Relaxed structures from a DFT study of GeH4 adsorbed on bare Cu(111)

They can include metastable forms and reference structures, such as a clean host or a free molecule. Learned potentials proposed many of the starting structures, and made any amorphous part.

A slab (Cu64GeH4), relaxed in RPBE with the first 32 atoms held:
69
Lattice="10.3882 0 0 -5.1941 8.9965 0 0 0 23.7268" pbc="T T F"
Cu 0 1.5 5.158
Cu 2.598 1.5 5.158
Cu 5.194 1.5 5.158
Cu 7.792 1.5 5.158
Cu -1.299 3.749 5.158
Cu 1.299 3.749 5.158
Cu 3.895 3.749 5.158
Cu 6.493 3.749 5.158
Cu -2.598 5.998 5.158
Cu 0 5.998 5.158
Cu 2.598 5.998 5.158
Cu 5.194 5.998 5.158
Cu -3.895 8.247 5.158
Cu -1.299 8.247 5.158
Cu 1.299 8.247 5.158
Cu 3.895 8.247 5.158
Cu 1.299 0.75 7.279
Cu 3.895 0.75 7.279
Cu 6.493 0.75 7.279
Cu 9.089 0.75 7.279
Cu 0 2.999 7.279
Cu 2.598 2.999 7.279
Cu 5.194 2.999 7.279
Cu 7.792 2.999 7.279
Cu -1.299 5.248 7.279
Cu 1.299 5.248 7.279
Cu 3.895 5.248 7.279
Cu 6.493 5.248 7.279
Cu -2.598 7.497 7.279
Cu 0 7.497 7.279
Cu 2.598 7.497 7.279
Cu 5.194 7.497 7.279
Cu -1.327 6.767 9.342
Cu 2.575 0.013 9.383
Cu 7.748 0.005 9.405
Cu 10.339 0.007 9.388
Cu 1.265 2.267 9.366
Cu 3.86 2.267 9.371
Cu 6.458 2.263 9.369
Cu 9.06 2.268 9.367
Cu -0.033 4.524 9.387
Cu 2.564 4.541 9.402
Cu 5.158 4.512 9.381
Cu 7.763 4.526 9.395
Cu 1.264 6.778 9.427
Cu 3.866 6.761 9.356
Cu 6.472 6.762 9.395
Cu -0.02 8.994 9.433
Cu 7.756 1.55 11.444
Cu -0.041 1.521 11.462
Cu 2.549 1.524 11.463
Cu 5.137 1.549 11.461
Cu -1.337 3.744 11.47
Cu 1.256 3.767 11.46
Cu 3.855 3.765 11.474
Cu 6.453 3.77 11.47
Cu -2.636 6.013 11.529
Cu -0.073 6.005 11.488
Cu 2.589 6.018 11.522
Cu 5.178 6.003 11.465
Cu 3.877 8.239 11.491
Cu -3.954 8.283 11.466
Cu -1.372 8.258 11.514
Cu 1.236 8.326 11.614
H -1.352 6.762 12.431
H 1.212 8.404 13.443
Ge 2.502 7.389 13.617
H 3.468 8.265 14.457
H 1.927 6.326 14.589
